Relaxed structures from a DFT study of interstitial O at the coincidence interface of B20 CoSi(001) with N-terminated TiN(111)

They can include metastable forms and reference structures, such as a clean host or a free molecule. Learned potentials proposed many of the starting structures, and made any amorphous part.

A periodic cell (Co72N60OSi72Ti45, net moment 10.4 μB), relaxed in r2SCAN with the first 54 atoms held:
250
Lattice="8.7644 0 0 -4.3822 13.1466 0 0.7467 -0.1852 22.2947" pbc="T T T"
Ti 0.09 1.75 17.892
Ti 5.977 6.956 17.897
Ti 0.124 12.297 17.925
Ti 6.015 1.684 18.019
Ti 1.597 4.384 18.033
Ti 4.493 4.379 17.973
Ti 3.064 6.923 18.027
Ti 3.074 1.722 18.06
Ti 7.395 4.309 18.058
Ti 0.034 7.047 18.051
Ti 1.582 9.596 18.06
Ti 4.477 9.56 18.067
Ti -1.312 9.662 18.142
Ti -2.784 12.291 18.069
Ti 3.059 12.15 18.187
N 5.948 5.239 18.941
N 3.077 0.031 19.008
N 5.958 -0.015 18.958
N 1.532 2.603 18.969
N 4.574 2.638 19.04
N 7.462 2.602 19.043
N 3.011 5.203 19.038
N 0.084 5.272 19.012
N 8.906 0.105 19.114
N 4.559 7.703 19.064
N -1.406 7.953 19.092
N 0.186 10.664 19.104
N 1.567 7.877 19.211
N 3.033 10.432 19.178
N -2.846 10.471 19.238
Co 2.188 0.262 20.638
Si 5.327 7.133 20.629
Co -2.133 9.058 20.647
Co 2.132 9.245 20.639
Co 6.234 0.248 20.744
Si 5.294 2.733 20.652
Si 1.304 2.799 20.677
Si 0.887 11.247 20.675
Si -0.209 4.94 20.756
Co 2.172 4.979 20.778
Co 6.237 5.01 20.767
Si 1.281 7.085 20.806
Si -3.098 11.272 20.809
Si 8.546 0.301 20.894
Co 7.627 2.656 21.034
Co 3.392 11.308 21.538
Si 4.17 0.264 21.617
Si -0.113 9.065 21.648
Si 4.188 4.735 21.657
Co -0.956 6.961 21.7
Si 4.215 9.076 21.666
Co 3.294 2.582 21.787
Co 3.347 6.999 21.851
Co -1.056 11.274 21.852
Co 0.259 1.776 0.306
Co 4.803 1.877 0.506
Si 5.744 4.075 0.522
Si 1.208 4.103 0.623
Co 0.388 6.202 0.625
Co 0.431 10.613 0.639
Co 4.782 10.559 0.636
Si 1.297 12.823 0.61
Si -3.163 12.868 0.632
Co 4.796 6.241 0.681
Si 5.681 8.441 0.662
Si 1.269 8.499 0.709
Si 6.993 1.869 1.279
Si 2.649 1.839 1.475
Co -0.875 3.964 1.534
Co 3.567 4.002 1.537
Si -1.714 6.21 1.45
Si 2.653 6.24 1.549
Si 2.63 10.68 1.478
Co 3.513 12.782 1.53
Co -0.847 8.381 1.568
Co 3.546 8.415 1.591
Si -1.714 10.62 1.568
Co -0.849 12.785 1.554
Co 1.297 0.55 2.785
Co 5.703 0.555 2.764
Si 0.431 2.655 2.789
Si 4.849 2.658 2.789
Co 1.304 4.906 2.788
Co 5.709 4.902 2.753
Co 1.316 9.33 2.833
Co 5.689 9.317 2.827
Si 0.454 7.062 2.86
Si 4.845 7.065 2.866
Si 0.454 11.468 2.87
Si 4.822 11.465 2.867
Si 7.82 0.499 3.634
Si -0.923 4.868 3.637
Si 3.456 4.86 3.649
Si 3.453 0.486 3.666
Co 2.575 2.709 3.673
Co 6.958 2.722 3.666
Co -1.795 7.117 3.705
Co 2.585 7.119 3.721
Si -0.926 9.262 3.691
Si 3.445 9.284 3.697
Co -1.792 11.498 3.747
Co 2.587 11.506 3.725
Co 0.392 1.797 4.945
Co 4.773 1.802 4.955
Si 1.253 4.044 4.982
Si 5.632 4.028 4.978
Co 0.389 6.208 4.978
Co 4.762 6.192 4.962
Si 1.258 8.45 5.04
Si 5.644 8.451 5.036
Co 0.373 10.585 5.014
Co 4.759 10.598 5.025
Si -3.13 12.81 5.035
Si 1.245 12.803 5.036
Si 2.641 1.835 5.823
Si 7.004 1.837 5.797
Co -0.891 3.992 5.839
Co 3.49 3.974 5.841
Si -1.75 6.256 5.803
Si 2.623 6.253 5.84
Co -0.882 8.418 5.928
Co 3.48 8.41 5.908
Si -1.73 10.649 5.912
Si 2.607 10.654 5.89
Co -0.868 12.746 5.93
Co 3.473 12.747 5.925
Co 1.342 0.526 7.149
Co 5.697 0.529 7.145
Si 0.446 2.651 7.096
Co 1.287 4.926 7.11
Co 5.701 4.901 7.07
Si 4.806 7.077 7.14
Co 1.293 9.351 7.146
Si 4.8 2.642 7.203
Si 0.444 7.113 7.221
Co 5.732 9.321 7.157
Si 4.83 11.469 7.239
Si 0.399 11.435 7.432
Si 3.427 4.823 7.947
Co 6.955 2.692 8.014
Si -0.966 4.866 7.956
Co -1.851 7.111 7.988
Si 7.765 0.422 8.083
Si 3.473 0.475 8.078
Co 2.604 2.732 8.124
Co 2.528 7.137 8.108
Si 3.367 9.218 8.08
Si -0.85 9.241 8.176
Co -1.784 11.431 8.24
Co 2.436 11.525 8.391
Co 0.352 1.834 9.146
Co 4.767 6.081 9.128
Si 1.098 3.982 9.206
Co 4.705 10.534 9.227
Si 5.747 4.056 9.27
Co 0.192 6.225 9.258
Co 4.844 1.768 9.36
Si 5.582 8.376 9.361
Si -3.15 12.876 9.389
Co 0.304 10.492 9.977
Si 7.084 1.816 10.215
O 1.608 5.247 10.154
Co -1.122 8.161 10.238
Si 1.209 8.215 10.222
Si 1.239 12.841 10.187
Si 2.325 1.89 10.332
Co -0.881 4.007 10.268
Co 3.587 8.147 10.268
Co -1.076 12.939 10.28
Si 6.701 6.036 10.396
Si -2.072 10.327 10.371
Si 2.732 10.343 10.359
Co 3.647 12.855 10.375
Si 3.054 6.013 10.459
Co 3.988 3.783 10.566
N 7.371 2.624 11.805
N 1.684 2.502 11.9
N 8.919 -0.063 12.031
N 4.518 2.641 11.983
N 3.149 5.257 12.018
N 6.035 5.436 11.979
N 1.564 7.817 11.966
N 4.481 7.918 12.018
N -2.734 10.501 11.99
N 0.16 10.534 12.017
N 1.577 13.025 11.966
N 3.064 -0.018 12.085
N 0.054 5.189 12.077
N -1.339 7.886 12.094
N 3 10.525 12.062
Ti 7.452 0.843 12.947
Ti 0.161 3.51 12.875
Ti 4.519 0.931 12.967
Ti 5.967 3.548 13.017
Ti 3.068 8.734 13.013
Ti 0.11 8.809 12.955
Ti -1.286 11.423 13.027
Ti 4.529 11.408 13.024
Ti 1.584 0.836 13.081
Ti 3.065 3.501 13.062
Ti 1.543 6.108 13.081
Ti -1.288 6.166 13.131
Ti 4.569 6.209 13.084
Ti 5.969 8.76 13.057
Ti 1.562 11.377 13.146
N 5.978 1.751 14.25
N 0.113 1.73 14.274
N 3.069 1.744 14.306
N 1.578 4.338 14.278
N 4.523 4.395 14.288
N 7.44 4.35 14.29
N 0.151 7.014 14.35
N 3.028 7.013 14.319
N -1.323 9.644 14.346
N 4.502 9.639 14.331
N -2.797 12.236 14.332
N 3.062 12.255 14.314
N 5.979 7.038 14.351
N 1.574 9.618 14.361
N 0.129 12.255 14.355
Ti 7.436 2.629 15.449
Ti 3.049 0.002 15.516
Ti 5.998 0.025 15.498
Ti 1.585 2.608 15.491
Ti 4.521 2.62 15.505
Ti 0.126 5.2 15.548
Ti 3.054 5.247 15.501
Ti 5.968 5.264 15.51
Ti -1.317 7.911 15.542
Ti 8.877 -0.057 15.558
Ti 1.585 7.893 15.552
Ti 4.481 7.889 15.557
Ti -2.796 10.504 15.574
Ti 0.115 10.498 15.57
Ti 3.064 10.499 15.588
N 1.597 0.858 16.738
N 4.513 0.9 16.719
N 7.43 0.862 16.701
N 0.115 3.497 16.701
N 3.037 3.486 16.717
N 5.981 3.489 16.688
N -1.313 6.131 16.721
N 1.567 6.129 16.748
N 4.49 6.106 16.722
N 3.035 8.733 16.809
N 0.116 8.786 16.801
N 5.973 8.782 16.772
N -1.353 11.387 16.768
N 1.615 11.385 16.753
N 4.504 11.367 16.821

A slab (Co72N60OSi72Ti45, net moment 2.1 μB), relaxed in r2SCAN with the first 54 atoms held:
250
Lattice="8.7644 0 0 -4.3822 13.1466 0 0 0 33.54" pbc="T T F"
Ti 0.09 1.75 12.358
Ti 4.493 4.379 12.439
Ti 5.977 6.956 12.363
Ti 0.124 12.297 12.391
Ti 3.074 1.722 12.526
Ti 6.015 1.684 12.485
Ti -1.369 4.309 12.524
Ti 1.597 4.384 12.499
Ti 3.064 6.923 12.493
Ti 0.034 7.047 12.517
Ti 1.582 9.596 12.526
Ti 4.477 9.56 12.533
Ti -2.784 12.291 12.535
Ti -1.312 9.662 12.608
Ti 3.059 12.15 12.653
N 1.532 2.603 13.435
N 5.948 5.239 13.408
N 1.576 13.132 13.424
N 3.077 0.031 13.474
N 4.574 2.638 13.506
N 7.462 2.602 13.509
N 3.011 5.203 13.504
N 0.084 5.272 13.478
N 4.559 7.703 13.53
N 0.142 0.105 13.58
N -1.406 7.953 13.558
N 3.033 10.432 13.644
N 0.186 10.664 13.57
N 1.567 7.877 13.677
N -2.846 10.471 13.704
Co 2.188 0.262 15.104
Si 5.294 2.733 15.118
Si 1.304 2.799 15.143
Si 5.327 7.133 15.095
Co -2.133 9.058 15.113
Co 2.132 9.245 15.105
Si 0.887 11.247 15.142
Co 6.234 0.248 15.21
Si -0.209 4.94 15.222
Co 2.172 4.979 15.244
Co 6.237 5.01 15.233
Si 1.281 7.085 15.272
Si -3.098 11.272 15.275
Si 8.546 0.301 15.36
Co 7.627 2.656 15.5
Co 3.392 11.308 16.004
Si 4.17 0.264 16.083
Si 4.188 4.735 16.123
Si -0.113 9.065 16.114
Si 4.215 9.076 16.132
Co -0.956 6.961 16.166
Co 3.294 2.582 16.253
Co 3.347 6.999 16.317
Co -1.056 11.274 16.318
N 0.122 0.021 6.531
N 3.042 0.026 6.529
N 5.964 0.025 6.524
N 1.582 2.661 6.504
N 4.502 2.661 6.503
N 7.426 2.661 6.5
N 0.123 5.304 6.514
N 3.039 5.304 6.512
N 5.963 5.306 6.503
N -1.339 7.935 6.531
N 1.583 7.93 6.54
N 4.499 7.934 6.536
N -2.802 10.549 6.549
N 0.122 10.549 6.544
N 3.043 10.546 6.552
Ti 1.579 0.946 7.275
Ti 4.505 0.944 7.272
Ti 7.427 0.946 7.271
Ti 0.122 3.581 7.26
Ti 3.042 3.582 7.263
Ti 5.963 3.582 7.252
Ti -1.34 6.212 7.279
Ti 1.581 6.21 7.294
Ti 4.503 6.208 7.279
Ti -2.804 8.829 7.312
Ti 0.123 8.83 7.309
Ti 3.042 8.832 7.323
Ti -1.34 11.456 7.306
Ti 1.583 11.459 7.309
Ti 4.502 11.454 7.323
N 0.121 1.744 8.816
N 3.042 1.745 8.82
N 5.964 1.741 8.814
N -1.342 4.372 8.8
N 1.583 4.37 8.813
N 4.5 4.38 8.802
N 0.119 7.014 8.837
N 3.034 7.011 8.837
N 5.969 7.016 8.82
N 0.123 12.251 8.842
N 3.046 12.251 8.844
N -1.337 9.64 8.859
N 1.577 9.632 8.869
N 4.504 9.639 8.858
N -2.802 12.255 8.854
Ti 3.028 0 9.935
Ti 1.578 2.637 9.912
Ti 4.504 2.636 9.935
Ti 7.42 2.665 9.882
Ti 3.038 5.276 9.928
Ti 5.96 5.293 9.919
Ti 1.61 13.14 9.945
Ti 0.119 5.291 9.973
Ti -1.337 7.916 9.954
Ti 1.584 7.895 10.007
Ti 4.485 7.901 9.986
Ti -2.807 10.496 10.02
Ti 0.127 10.52 9.97
Ti 3.053 10.496 10.022
Ti -4.267 13.12 9.984
N 0.106 3.502 11.142
N 5.969 3.494 11.139
N 1.592 0.863 11.187
N 4.505 0.898 11.166
N 7.428 0.865 11.156
N 3.038 3.496 11.169
N -1.326 6.144 11.161
N 1.559 6.131 11.203
N 4.488 6.108 11.163
N -2.799 8.778 11.224
N 0.11 8.78 11.246
N -1.351 11.396 11.216
N 1.608 11.383 11.21
N 3.036 8.729 11.258
N 4.5 11.371 11.272
Co 1.008 1.594 17.076
Co 5.558 1.697 17.279
Si 6.506 3.892 17.303
Si 1.96 3.914 17.408
Co 1.143 6.014 17.409
Si -2.33 8.253 17.445
Co -3.236 10.38 17.394
Co 1.185 10.422 17.413
Si 2.045 12.642 17.382
Si -2.401 12.691 17.404
Co 5.55 6.048 17.459
Si 2.024 8.309 17.489
Si 7.748 1.695 18.06
Si -0.957 6.026 18.232
Si 3.408 1.666 18.255
Co -0.115 3.781 18.349
Co 4.328 3.821 18.327
Si 3.412 6.059 18.331
Si -0.956 10.438 18.341
Si 3.384 10.484 18.255
Co -0.093 12.607 18.332
Co 4.274 12.584 18.307
Co -0.088 8.191 18.352
Co 4.299 8.22 18.368
Co 6.478 0.38 19.543
Co 2.06 0.375 19.565
Si 1.199 2.479 19.605
Si 5.618 2.483 19.592
Co 2.076 4.724 19.585
Co 6.479 4.723 19.555
Co -2.301 9.125 19.611
Co 2.078 9.142 19.622
Si -3.175 11.277 19.648
Si 1.217 11.288 19.65
Si 1.215 6.873 19.663
Si 5.609 6.88 19.667
Si 8.594 0.329 20.428
Si 4.222 0.321 20.453
Co 3.342 2.545 20.478
Co 7.723 2.56 20.487
Si -0.152 4.686 20.462
Si 4.228 4.681 20.464
Co -1.027 6.919 20.519
Co 3.352 6.929 20.528
Si -0.16 9.073 20.487
Si 4.219 9.089 20.482
Co -1.028 11.325 20.524
Co 3.351 11.329 20.509
Co 1.154 1.634 21.772
Co 5.549 1.633 21.763
Si 2.031 3.861 21.835
Si 6.423 3.866 21.839
Co 1.161 6.007 21.799
Co 5.546 6.001 21.788
Si -2.347 8.256 21.847
Si 2.03 8.259 21.845
Co -3.224 10.405 21.797
Co 1.15 10.413 21.798
Si -2.358 12.644 21.826
Si 2.033 12.65 21.832
Si 3.408 1.689 22.634
Si 7.789 1.681 22.64
Si 3.4 10.456 22.65
Co -0.104 3.817 22.71
Co 4.275 3.823 22.7
Si -0.974 6.06 22.655
Si 3.406 6.059 22.655
Co -0.113 8.207 22.708
Co 4.274 8.21 22.706
Si -0.986 10.459 22.671
Co -0.116 12.589 22.717
Co 4.276 12.6 22.692
Co 2.099 0.38 23.948
Co 6.48 0.377 23.978
Si 5.595 2.51 24.034
Co 2.091 4.747 23.981
Co 6.482 4.757 23.978
Si 5.588 6.895 24.05
Co -2.278 9.14 23.987
Co 2.079 9.139 23.971
Si 1.2 2.494 24.075
Si 1.202 6.89 24.052
Si -3.175 11.288 24.061
Si 1.188 11.286 24.066
Si 4.204 0.332 24.877
Si 8.622 0.306 24.861
Co 3.335 2.545 24.868
Co 7.733 2.53 24.868
Si -0.159 4.686 24.868
Si 4.223 4.696 24.857
Co -1.042 6.925 24.885
Co 3.332 6.911 24.867
Si -0.153 9.071 24.854
Si 4.197 9.062 24.851
Co 3.331 11.298 24.857
Co -1.069 11.341 24.966
Co 5.605 1.634 26.134
Co 5.586 5.992 26.148
Co -3.232 10.328 26.122
Co 1.251 1.536 26.218
Co 1.197 5.985 26.153
Co 1.161 10.382 26.154
Si 2.087 12.624 26.345
Si 2.088 3.836 26.44
Si 6.471 3.852 26.405
Si -2.329 8.212 26.434
Si 2.054 8.234 26.407
Si -2.308 12.471 26.72
Si 7.837 1.601 27.029
Si 3.483 1.682 27.041
Co -0.108 3.771 26.988
Co 4.284 3.817 26.98
Si -0.942 5.983 27.04
Si 3.438 5.992 27.03
Co -0.132 8.161 27.013
Co 4.237 8.156 26.978
Si 3.396 10.36 27.02
Co 4.236 12.527 26.973
Co -0.017 12.66 27.039
Si -0.97 10.305 27.069
O -1.401 11.645 28.07

A slab (Co72N60OSi72Ti45, net moment 2.2 μB), relaxed in r2SCAN with the first 54 atoms held:
250
Lattice="8.7644 0 0 -4.3822 13.1466 0 0 0 33.54" pbc="T T F"
Ti 0.09 1.75 12.358
Ti 4.493 4.379 12.439
Ti 5.977 6.956 12.363
Ti 0.124 12.297 12.391
Ti 3.074 1.722 12.526
Ti 6.015 1.684 12.485
Ti -1.369 4.309 12.524
Ti 1.597 4.384 12.499
Ti 3.064 6.923 12.493
Ti 0.034 7.047 12.517
Ti 1.582 9.596 12.526
Ti 4.477 9.56 12.533
Ti -2.784 12.291 12.535
Ti -1.312 9.662 12.608
Ti 3.059 12.15 12.653
N 1.532 2.603 13.435
N 5.948 5.239 13.408
N 1.576 13.132 13.424
N 3.077 0.031 13.474
N 4.574 2.638 13.506
N 7.462 2.602 13.509
N 3.011 5.203 13.504
N 0.084 5.272 13.478
N 4.559 7.703 13.53
N 0.142 0.105 13.58
N -1.406 7.953 13.558
N 3.033 10.432 13.644
N 0.186 10.664 13.57
N 1.567 7.877 13.677
N -2.846 10.471 13.704
Co 2.188 0.262 15.104
Si 5.294 2.733 15.118
Si 1.304 2.799 15.143
Si 5.327 7.133 15.095
Co -2.133 9.058 15.113
Co 2.132 9.245 15.105
Si 0.887 11.247 15.142
Co 6.234 0.248 15.21
Si -0.209 4.94 15.222
Co 2.172 4.979 15.244
Co 6.237 5.01 15.233
Si 1.281 7.085 15.272
Si -3.098 11.272 15.275
Si 8.546 0.301 15.36
Co 7.627 2.656 15.5
Co 3.392 11.308 16.004
Si 4.17 0.264 16.083
Si 4.188 4.735 16.123
Si -0.113 9.065 16.114
Si 4.215 9.076 16.132
Co -0.956 6.961 16.166
Co 3.294 2.582 16.253
Co 3.347 6.999 16.317
Co -1.056 11.274 16.318
N 0.122 0.021 6.531
N 3.042 0.026 6.529
N 5.964 0.025 6.524
N 1.582 2.661 6.504
N 4.502 2.661 6.503
N 7.426 2.661 6.5
N 0.123 5.304 6.514
N 3.039 5.304 6.512
N 5.963 5.306 6.503
N -1.339 7.935 6.531
N 1.583 7.93 6.54
N 4.499 7.934 6.536
N -2.802 10.549 6.55
N 0.122 10.549 6.544
N 3.043 10.546 6.552
Ti 1.578 0.946 7.275
Ti 4.504 0.944 7.272
Ti 7.427 0.946 7.271
Ti 0.122 3.581 7.26
Ti 3.042 3.582 7.263
Ti 5.963 3.582 7.252
Ti -1.34 6.212 7.279
Ti 1.581 6.21 7.294
Ti 4.503 6.208 7.279
Ti -2.804 8.829 7.312
Ti 0.123 8.83 7.309
Ti 3.042 8.832 7.323
Ti -1.34 11.456 7.306
Ti 1.583 11.459 7.309
Ti 4.502 11.454 7.323
N 0.121 1.744 8.816
N 3.042 1.745 8.82
N 5.964 1.741 8.814
N -1.342 4.372 8.8
N 1.583 4.37 8.813
N 4.5 4.38 8.802
N 0.119 7.014 8.837
N 3.034 7.011 8.837
N 5.969 7.016 8.82
N 0.123 12.251 8.842
N 3.046 12.251 8.844
N -1.337 9.64 8.859
N 1.577 9.632 8.869
N 4.504 9.639 8.858
N -2.802 12.255 8.854
Ti 3.028 0 9.935
Ti 1.578 2.637 9.912
Ti 4.504 2.636 9.935
Ti 7.42 2.665 9.882
Ti 3.038 5.276 9.927
Ti 5.96 5.293 9.919
Ti 1.61 13.14 9.945
Ti 0.119 5.291 9.973
Ti -1.337 7.916 9.954
Ti 1.584 7.895 10.007
Ti 4.485 7.901 9.986
Ti -2.807 10.496 10.02
Ti 0.127 10.52 9.97
Ti 3.053 10.496 10.022
Ti -4.267 13.12 9.984
N 0.106 3.502 11.142
N 5.969 3.494 11.139
N 1.592 0.863 11.187
N 4.505 0.898 11.166
N 7.428 0.865 11.156
N 3.038 3.496 11.169
N -1.326 6.144 11.161
N 1.559 6.131 11.203
N 4.488 6.108 11.163
N -2.799 8.778 11.224
N 0.11 8.78 11.246
N -1.351 11.396 11.216
N 1.608 11.383 11.21
N 3.036 8.729 11.258
N 4.5 11.371 11.272
Co 1.008 1.593 17.076
Co 5.558 1.697 17.28
Si 6.505 3.891 17.302
Si 1.96 3.914 17.408
Co 1.143 6.014 17.408
Si -2.33 8.254 17.446
Co -3.236 10.38 17.395
Co 1.185 10.422 17.413
Si 2.045 12.641 17.382
Si -2.401 12.691 17.405
Co 5.551 6.049 17.459
Si 2.024 8.309 17.489
Si 7.748 1.694 18.06
Si -0.957 6.026 18.232
Si 3.407 1.665 18.255
Co -0.116 3.781 18.348
Co 4.328 3.82 18.326
Si 3.412 6.059 18.33
Si -0.956 10.438 18.342
Si 3.385 10.484 18.255
Co -0.093 12.606 18.333
Co 4.274 12.583 18.308
Co -0.088 8.192 18.353
Co 4.299 8.22 18.369
Co 6.478 0.378 19.543
Co 2.059 0.374 19.568
Si 1.197 2.478 19.607
Si 5.615 2.482 19.59
Co 2.075 4.724 19.583
Co 6.478 4.723 19.552
Co -2.3 9.125 19.613
Co 2.081 9.142 19.623
Si -3.174 11.277 19.65
Si 1.217 11.287 19.65
Si 1.216 6.874 19.662
Si 5.61 6.881 19.667
Si 8.594 0.327 20.431
Si 4.221 0.32 20.453
Co 3.342 2.542 20.478
Co 7.719 2.558 20.483
Si -0.154 4.687 20.458
Si 4.228 4.681 20.461
Co -1.027 6.92 20.518
Co 3.354 6.93 20.526
Si -0.159 9.073 20.489
Si 4.222 9.089 20.484
Co -1.029 11.325 20.528
Co 3.351 11.327 20.51
Co 1.158 1.633 21.773
Co 5.548 1.631 21.762
Si 2.031 3.862 21.827
Si 6.418 3.865 21.834
Co 1.162 6.009 21.795
Co 5.546 6.003 21.788
Si 2.034 8.258 21.846
Co -3.218 10.403 21.799
Co 1.155 10.409 21.798
Si -2.357 12.644 21.836
Si 2.032 12.647 21.83
Si -2.343 8.256 21.852
Si 3.404 1.68 22.635
Si 7.784 1.678 22.633
Co -0.11 3.819 22.698
Co 4.272 3.82 22.691
Si -0.975 6.058 22.651
Si 3.408 6.061 22.652
Co -0.108 8.208 22.712
Co 4.278 8.212 22.713
Si -0.979 10.456 22.673
Si 3.404 10.455 22.652
Co -0.113 12.593 22.712
Co 4.27 12.597 22.697
Co 2.09 0.366 23.984
Co 6.467 0.371 23.98
Si 1.203 2.507 24.037
Si 5.583 2.507 24.034
Co 2.094 4.747 23.972
Co 6.476 4.749 23.975
Co -2.273 9.139 24
Co 2.097 9.138 23.976
Si 1.207 6.889 24.05
Si 5.59 6.892 24.052
Si -3.177 11.271 24.056
Si 1.194 11.278 24.059
Si 4.212 0.304 24.881
Si 8.592 0.31 24.852
Co 3.337 2.54 24.86
Co 7.716 2.533 24.862
Si -0.161 4.683 24.855
Si 4.221 4.689 24.853
Co -1.041 6.911 24.873
Co 3.34 6.915 24.867
Si -0.145 9.059 24.868
Si 4.22 9.069 24.87
Co 3.337 11.298 24.871
Co -1.04 11.294 24.965
Co 1.194 1.61 26.145
Co 5.569 1.613 26.141
Co 1.201 5.974 26.143
Co 5.582 5.98 26.147
Co 1.198 10.368 26.146
Co -3.194 10.356 26.16
Si -2.365 12.633 26.31
Si 2.078 3.842 26.416
Si 6.457 3.84 26.414
Si -2.313 8.195 26.443
Si 2.075 8.216 26.423
Si 2.049 12.631 26.355
Si 7.809 1.618 27.029
Si 3.431 1.658 27.037
Co -0.119 3.773 26.981
Co 4.267 3.796 26.981
Si -0.945 5.967 27.027
Si 3.437 5.987 27.026
Co -0.11 8.123 26.98
Co 4.258 8.149 26.989
Si 3.425 10.346 27.029
Co 4.227 12.544 26.993
Si -0.996 10.243 27.131
Co -0.124 12.602 27.111
O -0.81 11.315 28.334
